Relaxed structures: amorphous Ge24Se55Te21

A learned potential made each cell by melting and quenching, and DFT then relaxed it at 0 K.

A cell of the glass, with its volume free (Ge24Se55Te21), relaxed in r2SCAN+rVV10:
100
Lattice="14.7736 0 0 0 14.7736 0 0 0 14.7736" pbc="T T T"
Se 10.115 14.336 0
Te 3.692 5.568 0.056
Te 3.194 13.92 0.875
Se 1.898 3.019 1.028
Te 7.323 7.904 1.001
Se 9.959 10.475 0.984
Se 13.861 8.223 1.171
Se 12.833 12.212 1.184
Se 14.62 4.103 1.342
Se 5.239 9.323 1.271
Te 7.1 3.719 1.766
Te 1.564 7.896 1.789
Te 1.169 0.629 1.952
Te 2.458 10.532 2.028
Te 6.085 5.974 2.764
Se 7.479 13.091 2.766
Te 12.444 7.315 3.033
Ge 9.141 11.439 3.028
Te 14.133 13.079 3.141
Te 5.284 1.311 3.291
Se 9.614 1.495 3.576
Se 8.679 9.11 3.617
Se 4.329 13.646 4.046
Te 4.05 10.227 4.262
Se 13.256 1.966 4.514
Ge 8.735 14.217 4.464
Se 8.774 5.155 4.568
Se 0.469 6.48 4.558
Te 12.077 9.611 4.585
Te 14.579 10.686 4.696
Se 10.462 12.549 4.676
Se 1.933 2.876 5.03
Ge 11.018 2.275 5.336
Se 5.538 3.741 5.617
Ge 5.348 0.237 5.655
Se 10.758 4.622 5.747
Te 2.768 6.853 5.718
Ge 7.934 8.939 5.849
Se 2.794 11.727 6.005
Ge 14.584 3.218 6.054
Se 6.051 7.532 6.106
Ge 3.306 4.354 6.307
Ge 7.105 5.413 6.311
Se 14.054 5.506 6.382
Se 7.031 11.027 6.417
Se 14.03 13.732 6.486
Se 7.525 14.601 6.514
Se 9.86 8.272 7.048
Se 3.607 0.22 7.278
Se 10.664 0.926 7.27
Te 0.055 8.922 7.395
Ge 12.93 0.536 7.871
Ge 2.109 10.509 7.944
Se 14.249 2.475 8.299
Se 7.954 5.086 8.499
Se 12.979 10.34 8.478
Ge 14.039 12.477 8.519
Se 3.152 4.051 8.646
Se 4.021 9.405 8.737
Ge 7.648 10.775 8.684
Ge 8.786 7.291 8.931
Ge 3.776 1.763 9.077
Se 9.848 11.584 9.142
Se 1.426 12.202 9.453
Te 12.198 5.304 9.749
Se 6.413 12.508 9.715
Se 7.098 8.743 9.785
Se 12.766 13.986 9.849
Se 5.825 1.356 10.269
Se 10.851 3.246 10.339
Se 1.985 1.075 10.523
Te 0.59 7.821 10.539
Ge 3.19 8.195 10.635
Te 10.547 7.2 10.807
Ge 8.535 12.707 10.771
Se 4.472 6.181 10.87
Se 9.233 0.172 10.98
Se 3.932 12.785 11.881
Ge 4.817 0.249 12.14
Se 0.602 4.212 12.264
Se 2.953 1.675 12.593
Se 11.984 11.462 12.612
Ge 11.017 3.247 12.731
Se 3.929 9.222 12.688
Se 8.21 11.499 12.775
Se 0.139 14.186 12.916
Te 0.779 6.658 12.998
Ge 4.861 7.064 13.034
Ge 8.596 0.56 13.226
Se 7.217 6.957 13.395
Ge 2.132 13.006 13.436
Se 8.793 2.891 13.5
Se 12.637 1.733 13.577
Se 11.837 5.26 13.701
Se 1.066 10.84 13.699
Ge 13.902 12.241 13.846
Ge 13.737 3.818 13.925
Se 6.38 0.06 13.969
Ge 10.129 12.098 14.005
Te 5.241 3.428 14.339

A cell of the glass, with its volume free (Ge24Se55Te21), relaxed in r2SCAN+rVV10:
100
Lattice="14.7812 0 0 0 14.7812 0 0 0 14.7812" pbc="T T T"
Se 0.263 11.438 0.094
Se 11.677 6.313 0.258
Ge 4.679 5.734 0.443
Ge 12.773 8.432 0.525
Se 4.811 3.372 0.709
Se 11.054 10.006 1.093
Ge 13.408 12.851 1.133
Te 6.826 6.971 1.15
Te 3.34 14.291 1.334
Te 13.617 1.922 1.407
Te 7.164 12.524 1.535
Se 2.909 6.399 1.932
Ge 8.414 1.164 1.998
Se 14.669 8.444 1.951
Te 10.268 2.946 2.238
Se 9.25 13.722 2.374
Se 12.091 11.465 2.578
Te 3.695 11.772 2.57
Se 14.19 14.584 2.64
Te 5.207 8.735 2.897
Te 14.286 6.315 3.259
Te 7.703 9.789 3.338
Se 2.025 3.267 3.524
Se 6.743 1.697 3.594
Se 10.18 6.52 3.704
Te 1.383 11.316 3.907
Ge 3.233 5.282 4.046
Ge 10.372 2.763 4.814
Se 5.384 5.027 5.042
Se 3.467 14.759 5.004
Te 8.427 7.721 5.137
Se 7.347 12.951 5.102
Ge 7.709 0.522 5.429
Ge 2.05 1.87 5.448
Se 12.456 3.767 5.39
Se 13.58 7.269 5.51
Se 10.11 0.522 5.58
Ge 11.594 5.993 5.569
Se 2.313 6.773 5.652
Te 10.553 9.715 5.827
Se 14.661 0.997 6.018
Se 8.634 3.853 6
Te 12.625 11.894 6.394
Te 1.762 12.354 6.477
Ge 4.389 6.387 6.75
Te 5.754 12.243 6.992
Ge 4.707 14.606 7.061
Se 6.425 1.462 7.214
Se 2.93 3.087 7.219
Te 0.018 10.442 7.356
Se 5.571 8.314 7.527
Te 8.726 10.917 7.49
Se 10.67 6.475 7.702
Ge 9.793 4.283 8.055
Se 14.6 1.157 8.393
Se 11.798 13.166 8.473
Se 11.649 2.869 8.605
Ge 2.095 1.634 8.877
Se 4.112 5.411 8.905
Se 3.427 14.459 9.054
Se 8.321 9.149 9.27
Se 7.899 4.64 9.409
Se 12.232 9.213 9.409
Ge 4.649 7.594 9.644
Se 8.586 0.739 9.723
Se 4.289 10.925 9.905
Se 2.824 9.106 10.054
Ge 12.348 11.481 10.114
Se 1.058 4.646 10.25
Ge 10.201 9.333 10.677
Se 14.556 12.003 10.781
Ge 11.423 2.164 10.884
Ge 8.112 2.81 10.913
Se 2.438 2.852 10.875
Se 12.513 5.63 10.968
Se 10.43 14.768 10.994
Se 5.802 7.418 11.738
Se 10.711 11.361 11.823
Se 13.549 1.959 11.935
Se 5.989 2.845 11.941
Ge 14.199 4.275 11.917
Se 9.658 7.613 12.189
Ge 5.042 11.286 12.19
Se 9.946 3.355 12.31
Se 5.238 13.637 12.486
Se 1.555 14.27 12.488
Ge 11.878 7.018 12.767
Te 3.624 6.407 12.887
Se 13.474 8.734 13.044
Se 7.071 10.202 12.952
Ge 14.52 12.822 12.992
Se 3.231 10.827 13.668
Te 8.354 12.183 13.813
Ge 3.263 13.214 13.778
Se 12.524 13.788 13.893
Ge 6.771 3.225 14.177
Te 0.511 4.947 14.234
Se 8.146 5.075 14.307
Se 7.646 1.045 14.568
Te 1.21 2.359 14.703

A cell of the glass, with its volume free (Ge24Se55Te21), relaxed in r2SCAN+rVV10:
100
Lattice="14.7689 0 0 0 14.7689 0 0 0 14.7689" pbc="T T T"
Ge 10.857 13.859 0.002
Se 1.625 3.213 0.093
Te 6.385 6.172 0.057
Se 11.257 9.26 0.052
Te 1.019 0.676 0.274
Se 11.811 4.673 0.359
Ge 12.364 2.401 0.61
Se 10.323 1.226 0.942
Se 6.609 3.791 0.929
Te 0.035 6.733 0.874
Se 9.442 12.354 1.158
Te 9.9 5.133 1.975
Te 5.998 12.469 2.034
Se 8.33 9.228 2.213
Ge 10.657 8.788 2.348
Se 13.766 1.707 2.417
Te 4.864 0.195 2.522
Te 2.165 14.757 2.676
Te 4.674 10.381 3.113
Se 0.454 8.255 3.341
Se 3.945 6.799 3.368
Se 11.24 6.757 3.4
Ge 10.423 12.216 3.359
Se 11.928 10.386 3.541
Se 0.731 4.363 3.568
Te 8.303 1.111 3.754
Se 12.054 13.842 3.816
Se 7.451 6.075 3.944
Se 12.25 2.774 3.992
Ge 1.715 6.46 4.125
Se 4.705 3.344 4.393
Ge 7.743 8.421 4.391
Ge 10.815 0.964 4.596
Se 8.57 12.218 4.835
Ge 5.335 5.587 4.884
Se 0.286 11.768 5.246
Se 5.862 9.578 5.254
Ge 0.622 9.361 5.731
Se 7.127 0.376 5.917
Ge 0.138 4.406 5.873
Se 4.032 13.104 5.85
Se 9.44 8.523 6.023
Ge 5.272 1.856 6.179
Se 3.27 0.517 6.44
Se 8.411 4.061 6.542
Se 12.795 5.296 6.524
Se 1.602 6.305 6.578
Ge 9.203 10.82 6.654
Ge 2.166 11.852 6.661
Se 2.863 9.641 6.839
Se 0.552 2.386 7.046
Se 5.383 6.435 7.099
Te 10.913 0.634 7.167
Se 13.489 9.058 7.32
Se 11.214 11.544 7.646
Ge 14.171 6.881 7.719
Ge 6.627 4.614 8.027
Ge 9.726 2.739 8.062
Se 5.116 2.807 8.324
Te 7.261 10.99 8.391
Te 14.014 13.602 8.629
Se 1.27 12.028 8.904
Te 14.101 3.128 9.171
Se 10.852 4.434 9.401
Se 10.057 8.366 9.572
Te 3.679 13.624 9.718
Se 8.456 1.79 9.825
Ge 10.562 10.687 9.813
Se 14.752 6.249 9.983
Se 7.15 5.474 10.197
Se 8.624 11.983 10.325
Se 6.097 14.323 10.369
Se 0.488 8.571 10.509
Ge 8.923 3.926 10.69
Se 4.315 9.621 10.769
Te 1.467 2.551 10.914
Se 14 14.421 11.002
Se 12.418 10.793 11.308
Te 11.527 7.231 11.352
Ge 3.673 11.797 11.546
Ge 2.524 8.365 11.716
Te 5.205 3.205 11.915
Se 3.248 6.134 12.076
Ge 12.41 13.014 12.151
Se 1.457 11.633 12.486
Se 10.245 13.973 12.47
Ge 5.589 14.513 12.646
Se 14.247 5.732 12.873
Ge 0.175 3.523 12.982
Se 9.226 3.888 13.017
Se 3.918 1.367 13.161
Se 13.145 1.922 13.178
Se 5.038 12.334 13.421
Ge 7.15 2.821 13.583
Te 10.027 7.287 13.599
Se 7.471 0.468 13.947
Te 2.213 9.688 14.01
Se 13.074 13.017 14.491
Te 3.646 6.367 14.599
Te 14.144 9.125 14.556

A cell of the glass, with its volume free (Ge24Se55Te21), relaxed in r2SCAN+rVV10:
100
Lattice="14.6844 0 0 0 14.6844 0 0 0 14.6844" pbc="T T T"
Se 3.892 5.109 0.238
Ge 5.912 6.36 0.275
Te 7.731 3.285 0.412
Se 9.189 8.331 0.408
Se 13.579 9.373 0.359
Te 7.102 11.735 0.632
Te 13.874 1.394 1.188
Se 1.56 2.274 1.395
Se 0.296 5.848 1.726
Te 11.577 6.189 1.695
Te 7.09 0.56 1.95
Ge 2.654 6.274 1.933
Ge 0.202 8.22 1.964
Se 2.548 8.677 2.009
Se 0.106 12.103 2.443
Se 6.636 6.356 2.538
Ge 8.048 8.307 2.485
Se 6.575 10.185 2.67
Se 3.363 13.457 2.653
Te 10.586 3.881 2.796
Se 10.768 11.343 2.754
Ge 2.336 0.887 3.194
Te 12.772 2.36 3.531
Ge 12.973 11.081 3.587
Ge 5.217 14.6 3.658
Se 13.681 8.764 4.026
Se 3.531 5.465 4.054
Se 8.027 1.766 4.258
Se 4.18 1.966 4.262
Ge 11.599 6.876 4.257
Se 9.344 8.009 4.455
Ge 0.517 12.864 4.671
Se 0.622 0.557 4.808
Te 1.452 4.19 4.859
Te 9.7 11.091 5.05
Ge 2.802 7.856 5.395
Se 6.124 13.239 5.363
Se 5.111 8.969 5.533
Se 2.44 11.732 5.553
Se 13.184 12.143 5.709
Ge 7.993 14.676 5.791
Se 10.034 13.48 5.947
Te 14.475 5.921 6.055
Se 9.232 4.299 6.356
Se 13.104 3.153 6.938
Te 1.237 9.935 6.918
Se 11.818 1.108 7.264
Se 5.398 3.891 7.353
Se 3.174 6.687 7.582
Ge 4.99 8.125 7.7
Ge 7.655 3.167 7.82
Se 7.777 0.813 8.032
Te 10.777 5.429 7.989
Se 12.311 9.107 8.182
Ge 3.147 1.053 8.325
Se 0.767 0.293 8.417
Te 9.947 8.114 8.451
Se 1.714 3.982 8.598
Ge 14.587 2.453 8.708
Se 6.924 7.167 8.748
Te 7.177 11.644 8.797
Se 3.584 13.285 8.873
Ge 5.913 5.098 9.317
Se 4.65 9.764 9.412
Se 9.591 12.211 9.419
Te 2.114 9.784 9.536
Ge 11.766 1.011 9.634
Se 14.683 6.584 9.727
Se 7.775 3.86 10.111
Se 12.556 13.466 10.086
Ge 13.073 8.261 10.272
Se 13.204 2.616 10.625
Ge 2.73 3.741 10.734
Te 5.928 13.364 10.672
Se 3.604 1.561 10.842
Se 9.723 1.086 10.869
Te 1.971 12.757 10.852
Se 4.277 5.522 10.99
Te 11.147 7.005 11.427
Se 13.975 10.213 11.372
Se 8.002 9.602 11.718
Ge 9.187 11.658 11.719
Ge 0.234 6.087 12.021
Te 1.256 0.33 12.433
Ge 12.129 13.602 12.409
Se 1.177 3.951 12.505
Te 4.012 11.684 12.502
Se 7.728 13.286 12.654
Se 10.927 0.943 12.89
Se 1.84 7.572 12.988
Se 12.871 6.148 13.202
Se 11.039 11.601 13.176
Ge 0.546 9.503 13.294
Te 5.825 2.28 13.381
Se 7.473 5.327 13.499
Se 14.182 13.417 13.567
Se 5.339 8.413 13.948
Ge 7.448 9.522 14.006
Se 2.013 11.165 14.127
Se 5.202 0.19 14.598

A cell of the glass, with its volume free (Ge24Se55Te21), relaxed in r2SCAN+rVV10:
100
Lattice="14.6113 0 0 0 14.6113 0 0 0 14.6113" pbc="T T T"
Ge 5.215 1.875 0.133
Ge 8.049 13.646 0.355
Se 12.465 2.248 0.83
Se 1.524 3.138 0.845
Te 2.951 7.46 0.76
Se 5.335 4.094 0.934
Se 8.033 6.865 0.944
Ge 1.903 0.788 0.951
Ge 13.929 8.157 1.174
Te 11.713 12.934 1.368
Te 2.159 11.498 1.456
Se 9.813 0.008 1.597
Se 4.166 0.313 1.56
Se 11.58 8.177 1.654
Ge 6.688 8.645 1.815
Te 14.207 10.689 1.859
Te 6.303 12.358 1.857
Ge 14.354 2.436 2.268
Te 0.939 6.55 2.434
Se 7.955 10.55 2.557
Se 0.488 0.228 2.759
Se 10.613 4.654 2.938
Ge 5.535 3.661 3.255
Ge 11.164 6.867 3.608
Te 5.243 7.537 3.753
Te 3.307 10.326 3.804
Se 6.693 1.667 3.862
Se 6.786 5.486 4.116
Se 14.167 3.757 4.231
Se 3.456 3.196 4.356
Ge 11.825 3.484 4.601
Se 3.791 13.676 4.631
Se 11.202 1.197 4.704
Se 1.305 8.975 4.657
Te 9.182 8.029 4.836
Ge 4.674 1.295 5.091
Se 12.875 7.15 5.245
Se 14.564 13.057 5.587
Se 7.904 13.751 5.83
Te 6.422 11.719 5.902
Se 11.591 10.942 6.186
Ge 11.236 8.577 6.322
Se 2.176 6.092 6.412
Te 2.306 13.241 6.657
Se 11.433 4.121 6.833
Se 0.487 9.321 6.907
Ge 10.732 1.835 6.974
Ge 13.795 11.324 7.01
Se 4.151 9.367 7.095
Se 8.459 2.415 7.292
Se 4.916 1.386 7.448
Se 1.089 2.308 7.472
Ge 7.101 0.489 7.635
Se 5.333 5.622 7.582
Se 7.77 10.317 7.61
Ge 3.644 7.218 7.953
Ge 1.476 4.59 8.124
Se 12.037 0.281 8.219
Se 13.968 5.439 8.737
Te 10.642 7.716 8.69
Ge 5.69 10.23 8.728
Te 7.355 6.492 8.841
Se 4.673 12.372 9.071
Se 14.031 12.314 9.235
Te 13.076 8.566 9.672
Ge 1.538 2.121 9.815
Te 1.6 9.78 9.918
Se 10.217 11.906 9.872
Se 2.913 4.061 9.98
Te 8.033 4.137 10.002
Te 7.132 14.121 10.045
Se 2.659 7.416 10.116
Se 2.481 14.557 10.119
Ge 10.889 14.197 10.214
Ge 12.355 10.987 10.391
Se 9.082 0.964 10.828
Se 5.833 9.608 11.025
Se 14.22 2.272 11.206
Te 13.803 4.793 11.236
Ge 4.406 11.508 11.333
Se 8.774 7.945 11.852
Se 2.31 10.792 12.143
Se 12.268 14.447 12.146
Ge 3.162 0.034 12.393
Se 7.252 4.39 12.537
Se 5.604 6.031 12.483
Se 3.895 2.242 12.788
Se 12.547 10.783 12.77
Se 10.691 7.226 12.924
Se 4.989 13.165 12.926
Se 8.902 12.285 13.205
Te 1.636 6.298 13.254
Se 14.146 7.783 13.388
Ge 11.271 12.68 13.434
Ge 7.053 7.627 13.534
Te 10.266 4.743 13.648
Se 1.235 14.111 13.684
Se 7.42 1.233 14.2
Te 12.968 4.579 14.44
Se 5.637 9.376 14.368

A cell of the glass, with its volume free (Ge24Se55Te21), relaxed in r2SCAN+rVV10:
100
Lattice="14.8366 0 0 0 14.8366 0 0 0 14.8366" pbc="T T T"
Te 11.149 2.383 0.034
Ge 13.406 8.024 0.121
Se 8.914 10.504 0.239
Ge 1.538 5.902 0.346
Se 14.026 5.739 0.414
Ge 10.384 8.648 0.546
Ge 7.287 8.759 0.541
Se 2.582 3.909 1.127
Se 8.767 7.022 1.188
Se 3.368 12.188 1.628
Se 11.704 13.633 1.596
Se 8.063 2.473 1.834
Se 2.601 7.471 1.769
Ge 0.576 14.166 1.835
Se 2.934 14.504 1.796
Ge 12.167 1.087 2.033
Se 12.266 8.92 2.007
Se 14.518 1.501 2.094
Se 5.631 9.378 2.157
Se 5.935 5.691 2.548
Se 10.96 5.025 2.621
Ge 3.579 5.481 2.607
Se 6.709 12.941 2.957
Ge 6.603 3.572 3.374
Ge 9.689 3.21 3.451
Ge 7.015 10.686 3.589
Se 0.116 12.682 3.644
Se 4.855 2.012 3.777
Se 9.25 9.896 3.768
Ge 2.365 11.897 3.782
Se 11.237 1.552 4.18
Te 8.569 14.101 4.306
Se 2.29 9.599 4.413
Te 14.311 5.318 4.481
Se 2.917 5.333 4.895
Te 11.648 5.838 4.935
Se 8.174 3.865 5.164
Ge 3.407 3.056 5.347
Se 3.8 13.046 5.285
Se 1.546 1.594 5.461
Se 6.407 10.448 5.895
Ge 8.705 9.887 6.079
Ge 2.358 9.921 6.753
Te 13.089 14.475 6.802
Ge 0.559 5.438 6.89
Se 10.315 11.486 6.86
Te 8.135 13.772 6.958
Se 5.948 0.384 7.121
Te 2.403 12.482 7.338
Se 13.089 2.09 7.447
Se 8.647 7.997 7.518
Te 0.781 2.572 7.738
Se 3.941 3.116 7.656
Se 4.057 8.542 7.772
Se 0.472 8.836 7.764
Te 5.506 5.149 8.034
Te 9.883 3.719 8.184
Se 13.308 5.459 8.247
Te 11.033 8.002 8.416
Ge 10.836 10.544 9.001
Ge 2.212 8.033 9.166
Se 13.114 11.263 9.183
Ge 12.761 13.632 9.218
Ge 5.469 14.379 9.251
Te 7.343 3.782 9.455
Se 2.127 5.725 9.704
Te 5.091 11.791 9.661
Se 3.338 0.535 9.768
Se 10.607 14.298 9.904
Ge 14.574 5.525 10.247
Se 7.262 0.371 10.546
Te 10.588 3.012 10.685
Se 14.358 14.545 10.729
Se 9.241 10.91 10.757
Te 0.795 12.292 10.837
Se 2.529 9.436 11.109
Te 9.096 6.832 11.173
Se 13.933 7.663 11.16
Se 14.174 3.632 11.503
Te 2.978 13.826 11.745
Ge 10.294 12.808 11.758
Se 4.838 3.348 11.867
Se 10.977 5.308 11.862
Te 2.123 3.196 12.14
Te 6.212 11.549 12.224
Ge 1.022 8.143 12.448
Se 7.117 5.943 12.621
Ge 6.998 14.006 12.551
Se 12.155 11.886 12.903
Se 2.343 6.254 12.978
Se 1.771 0.938 13.136
Se 12.634 1.04 13.276
Te 5.867 8.003 13.331
Se 11.605 8.101 13.415
Se 9.152 13.92 13.509
Te 6.17 2.678 13.884
Se 5.55 0.201 14.116
Ge 12.766 13.704 14.296
Se 0.415 9.42 14.351
Se 0.191 13.054 14.601
